Relaxed surfaces of Mg2P7Br (P-31m)

Miller indices refer to the conventional cell with roughly a = 6.8 Å, c = 14.3 Å. A slab's termination, or an adsorbate's site, needn't be the most stable one. Unless it was free, the lattice is the bulk crystal's, which may come from another functional.

A (0001) slab (2 Br, 4 Mg and 14 P atoms), relaxed in r2SCAN:
20
Lattice="6.8036 0 0 -3.4018 5.8921 0 0 0 24.8217" pbc="T T F"
P 5.514 0 7.16
P 0.645 1.117 7.16
P -2.757 4.775 7.16
P 4.924 0 9.259
P 0.94 1.628 9.259
P -2.462 4.264 9.259
Mg 3.402 1.964 9.885
Mg 0 3.928 9.885
P 0 0 10.378
Br 3.402 1.964 12.411
Br 0 3.928 12.411
P 0 0 14.443
Mg 3.402 1.964 14.937
Mg 0 3.928 14.937
P 1.879 0 15.562
P -0.94 1.628 15.562
P 2.462 4.264 15.562
P 1.29 0 17.662
P -0.645 1.117 17.662
P 2.757 4.775 17.662
